Relaxed surfaces of Ni2CrSe4 (Imma)

Miller indices refer to the conventional cell with roughly a = 7.1 Å, b = 7.3 Å, c = 10.1 Å. A slab's termination, or an adsorbate's site, needn't be the most stable one. Unless it was free, the lattice is the bulk crystal's, which may come from another functional.

A (011) slab (8 Cr, 16 Ni and 32 Se atoms, net moment 14.7 μB), relaxed in r2SCAN:
56
Lattice="7.1839 0 0 0.1355 12.3637 0 0 0 26.0773" pbc="T T F"
Se 5.331 1.538 8.381
Se 1.728 1.02 8.478
Se 5.283 7.082 8.506
Se 7.27 10.114 8.572
Se 0.097 4.216 8.717
Se 3.763 10.268 8.679
Se 3.484 4.123 8.773
Se 1.737 7.093 8.789
Ni 6.994 12.329 8.765
Ni 3.488 1.968 9.832
Ni 6.966 8.069 9.833
Cr 7.171 2.15 10.007
Cr 5.366 5.155 10.025
Cr 3.634 8.158 9.987
Cr 1.901 11.29 9.955
Ni 1.818 5.136 10.14
Ni 5.478 11.057 10.147
Se 7.218 12.303 11.316
Se 3.566 6.133 11.438
Se 3.752 12.295 11.369
Se 7.247 6.07 11.511
Se 2.002 9.331 11.533
Se 1.739 3.122 11.556
Se 5.521 3.163 11.614
Se 5.391 9.17 11.569
Ni 3.632 2.049 12.395
Ni 0.149 8.224 12.352
Ni 3.666 10.278 12.989
Ni 7.196 4.105 13.089
Ni 3.528 6.159 13.725
Ni 7.229 12.334 13.682
Se 1.676 5.052 14.544
Se 5.47 5.213 14.509
Se 5.341 11.22 14.463
Se 1.938 11.261 14.522
Se 0.112 8.25 14.639
Se 3.615 8.313 14.566
Se 7.11 2.088 14.708
Se 3.644 2.08 14.761
Ni 5.383 3.326 15.93
Ni 1.86 9.247 15.937
Cr 1.777 3.093 16.122
Cr 7.228 6.225 16.091
Cr 5.495 9.228 16.052
Cr 3.691 12.233 16.07
Ni 0.055 0.052 16.245
Ni 3.896 6.314 16.244
Ni 3.868 2.054 17.312
Se 1.94 7.29 17.288
Se 0.193 10.26 17.304
Se 7.099 4.115 17.399
Se 3.581 10.167 17.361
Se 3.591 4.269 17.505
Se 1.814 0.999 17.599
Se 5.578 7.301 17.572
Se 5.395 0.481 17.697

A (110) slab (6 Cr, 12 Ni and 24 Se atoms, net moment 13.4 μB), relaxed in r2SCAN with the first 14 atoms held:
42
Lattice="7.1839 0 0 -0.009 7.1839 0 0 0 28.3165" pbc="T T F"
Ni 5.431 0.052 12.216
Se 1.881 1.943 13.407
Se 1.885 5.347 13.435
Se 5.416 1.963 13.534
Cr 0.059 3.655 13.485
Ni 3.651 3.655 13.485
Se 5.42 5.367 13.563
Ni 1.88 0.075 14.754
Se 3.766 3.711 15.945
Cr 5.481 1.891 16.023
Se 7.17 3.719 15.973
Ni 5.476 5.483 16.023
Se 0.011 0.071 16.101
Se 3.791 0.063 16.072
Se 1.749 1.557 8.088
Se 5.451 1.639 8.191
Se 1.763 5.598 8.298
Se 5.425 5.555 8.286
Cr 3.665 0.026 8.54
Ni 7.149 0.004 8.564
Ni 1.764 3.505 9.241
Ni 5.42 3.58 9.461
Se 0.104 0.062 10.926
Se 3.539 0.066 10.925
Se 0.088 3.589 10.904
Se 3.532 3.579 10.851
Cr 1.825 5.474 10.932
Ni 1.816 1.757 11.016
Ni 1.906 3.715 17.215
Ni 0.158 0.142 18.532
Se 5.548 1.825 18.53
Se 1.891 1.852 18.498
Se 1.88 5.622 18.507
Se 5.547 5.604 18.5
Cr 3.71 0.134 18.602
Ni 5.548 3.722 19.916
Ni 1.933 1.984 20.841
Cr 1.916 5.507 20.879
Se 0.326 0.238 20.951
Se 3.513 0.223 21.096
Se 3.575 3.71 21.119
Se 0.299 3.699 21.205

A (001) slab (6 Cr, 12 Ni and 24 Se atoms, net moment 13.3 μB), relaxed in r2SCAN with the first 14 atoms held:
42
Lattice="7.1158 0 0 0 7.2425 0 0 0 28.2937" pbc="T T F"
Se 1.888 5.432 12.223
Se 5.228 5.432 12.223
Ni 3.558 0 12.265
Se 1.888 1.811 12.307
Se 5.228 1.811 12.307
Ni 3.558 3.621 12.265
Ni 0 5.432 13.542
Se 3.558 0.071 14.71
Se 3.558 3.55 14.71
Cr 1.779 1.811 14.806
Cr 5.337 1.811 14.806
Se 0 0.071 14.903
Se 0 3.55 14.903
Ni 3.558 5.432 16.071
Se 1.562 1.811 7.131
Se 5.554 1.811 7.131
Se 1.485 5.432 7.209
Se 5.631 5.432 7.209
Ni 0 0.036 7.433
Ni 0 3.585 7.433
Ni 3.558 1.811 8.322
Cr 1.768 5.432 9.696
Cr 5.348 5.432 9.696
Se 0 3.685 9.78
Se 3.558 3.68 9.786
Se 0 7.179 9.78
Se 3.558 7.184 9.786
Ni 0 1.811 11.066
Ni 0 3.686 17.328
Ni 0 7.178 17.328
Se 1.709 1.811 17.399
Se 5.407 1.811 17.399
Se 1.681 5.432 17.373
Se 5.435 5.432 17.373
Ni 3.558 1.811 18.8
Ni 0 1.811 19.022
Cr 1.823 5.432 19.761
Cr 5.293 5.432 19.761
Se 0 3.8 20.133
Se 3.558 3.75 20.056
Se 0 7.063 20.133
Se 3.558 7.113 20.056

A (101) slab (8 Cr, 16 Ni and 32 Se atoms, net moment 14.8 μB), relaxed in r2SCAN:
56
Lattice="7.2425 0 0 0 12.4089 0 0 0 25.9392" pbc="T T F"
Se 5.299 3 8.286
Se 0.287 0.504 8.475
Se 3.297 5.697 8.55
Se 7.241 6.088 8.508
Se 4.92 8.966 8.487
Se 1.587 9.214 8.53
Se 3.959 12.196 8.529
Se 2.25 3.436 8.655
Cr 6.083 10.993 8.964
Ni 0.104 2.829 9.197
Ni 6.888 8.216 9.205
Ni 1.855 11.371 9.316
Ni 5.396 5.039 9.366
Cr 1.801 7.072 9.95
Cr 5.403 1.148 9.967
Ni 5.296 9.26 10.775
Ni 1.885 3.11 10.872
Se 3.444 8.122 11.501
Se 5.562 11.447 11.498
Se 3.736 1.997 11.564
Se 7.184 2.094 11.586
Se 0.001 8.155 11.562
Se 5.354 5.23 11.68
Se 1.74 5.273 11.673
Se 1.9 11.452 11.668
Cr 1.797 9.301 12.923
Ni 3.708 0.01 12.972
Cr 5.418 3.108 13.016
Ni 3.539 6.224 12.971
Ni 7.161 6.185 12.968
Ni 0.087 12.399 12.967
Se 5.522 0.957 14.272
Se 5.361 7.136 14.266
Se 1.733 7.179 14.259
Se 1.941 0.962 14.441
Se 3.623 4.254 14.377
Se 7.066 4.287 14.438
Se 3.563 10.315 14.354
Se 0.115 10.412 14.376
Ni 5.506 9.299 15.067
Ni 1.675 3.149 15.164
Cr 5.422 5.337 15.99
Cr 1.782 11.261 15.972
Ni 5.476 1.038 16.623
Ni 1.775 7.37 16.573
Ni 3.267 4.193 16.735
Ni 3.725 9.58 16.742
Cr 2.461 1.416 16.976
Se 5.871 8.973 17.284
Se 0.338 0.213 17.41
Se 5.208 3.195 17.409
Se 3.62 6.321 17.431
Se 6.918 6.712 17.39
Se 1.299 3.443 17.453
Se 3.908 11.905 17.465
Se 1.677 9.409 17.653

A (103) slab (8 Cr, 16 Ni and 32 Se atoms, net moment 17.2 μB), relaxed in r2SCAN with the first 22 atoms held:
56
Lattice="7.2425 0 0 -3.6213 11.8223 0 0 0 26.5178" pbc="T T F"
Ni 0 5.398 11.051
Ni 3.621 5.398 11.051
Cr 1.811 11.309 11.051
Ni -1.811 9.159 11.428
Se 1.811 6.923 11.731
Se -1.811 6.887 11.807
Se -0.071 1.051 11.903
Se 3.692 1.051 11.903
Cr 5.432 2.699 12.581
Se -0.071 4.346 13.259
Se 3.692 4.346 13.259
Se -1.811 10.297 13.431
Se 1.811 10.333 13.355
Ni 1.811 8.061 13.734
Ni 0 0 14.111
Ni 3.621 0 14.111
Cr -1.811 5.911 14.111
Ni 1.811 3.761 14.487
Se 5.432 1.526 14.791
Se 1.811 1.49 14.867
Se -0.071 7.476 14.963
Se 3.692 7.476 14.963
Se 0.388 3.504 6.943
Se -1.835 9.802 7.039
Se 1.903 9.431 7.321
Ni 3.923 8.495 8.188
Ni -0.009 10.89 8.179
Ni 3.628 10.946 8.156
Cr 1.418 4.979 8.331
Se 1.748 0.669 8.555
Se 3.474 6.278 8.631
Se 5.525 0.594 8.77
Se -0.163 6.585 8.853
Ni -0.061 2.466 8.958
Cr 1.712 8.045 9.486
Se 3.57 9.65 10.239
Se 0.069 9.742 10.252
Se 1.797 3.84 10.379
Se 5.52 3.843 10.365
Ni 1.782 1.572 10.68
Cr -1.828 9.109 15.676
Se 1.721 4.966 16.432
Se -0.116 10.775 16.356
Se 3.763 10.832 16.436
Se 5.443 4.928 16.474
Ni 5.727 2.595 16.849
Ni -0.062 6.453 17.058
Cr 1.886 0.727 17.172
Ni 3.527 6.392 17.177
Ni 1.818 9.919 17.257
Se -1.843 7.781 17.843
Se 1.668 7.807 17.979
Se 3.869 1.884 18.124
Cr 2.29 3.609 18.306
Se 0.313 2.237 18.352
Se 3.243 5.364 19.389

A (111) slab (10 Cr, 20 Ni and 40 Se atoms, net moment 20.7 μB), relaxed in r2SCAN with the first 22 atoms held:
70
Lattice="10.1533 0 0 -4.9871 11.3627 0 0 0 25.7725" pbc="T T F"
Ni 1.292 3.972 11.205
Se 7.691 0.003 11.681
Se 5.198 5.609 11.719
Ni 0 0 11.77
Ni -2.494 5.681 11.77
Se -0.032 5.754 11.821
Se -2.525 11.36 11.858
Ni 3.875 7.391 12.334
Se 7.609 3.472 12.817
Cr 5.121 3.408 12.905
Se 0.039 8.98 12.904
Cr -2.449 9.089 12.905
Se 5.217 9.197 12.906
Se 2.634 3.343 12.993
Ni 1.381 10.787 13.476
Se 0.121 1.061 13.989
Ni 2.583 1.134 14.04
Se -2.372 6.818 13.952
Ni 0.09 6.815 14.04
Se 5.045 1.206 14.091
Se 2.551 6.812 14.129
Ni -1.202 2.843 14.605
Se 0.139 3.178 7.265
Se 2.227 9.092 7.375
Se -2.409 9.554 7.383
Ni -0.104 9.075 7.653
Se 2.481 0.554 8.02
Se 4.972 6.628 8.211
Se 0.052 6.789 8.321
Se 7.756 0.978 8.423
Cr 0.058 1.129 8.433
Cr 2.537 6.87 8.498
Ni 6.328 8.41 8.855
Ni -0.133 4.489 9.133
Se 2.544 4.515 9.301
Se 4.996 10.237 9.541
Se 7.645 4.564 9.614
Ni 5.01 4.676 9.578
Ni 2.585 10.214 9.55
Se 0.179 10.256 9.607
Ni 3.699 0.662 10.021
Se 0.004 2.132 10.636
Cr 7.638 2.269 10.597
Se 5.138 2.432 10.575
Cr 0.015 7.958 10.594
Se 2.506 8.026 10.594
Se -2.469 7.881 10.708
Se 0.105 4.697 15.138
Se -2.371 10.329 15.086
Se 5.096 4.408 15.241
Cr 2.621 4.551 15.246
Se 2.76 10.108 15.243
Cr 5.247 10.228 15.312
Ni 6.496 6.244 15.84
Ni -0.076 10.421 15.887
Se 7.442 2.207 16.24
Se 2.63 2.25 16.215
Ni 2.732 7.907 16.175
Ni 5.087 2.165 16.274
Se 0.359 8.062 16.253
Se 5.091 7.996 16.394
Ni 0.307 2.246 16.708
Ni -1.568 4.02 16.907
Cr 7.621 0.067 17.251
Cr 0.163 5.829 17.325
Se 2.612 5.896 17.407
Se 10.035 0.051 17.542
Se -2.294 6.012 17.694
Se 5.236 0.288 17.825
Se -0.024 3.704 18.543
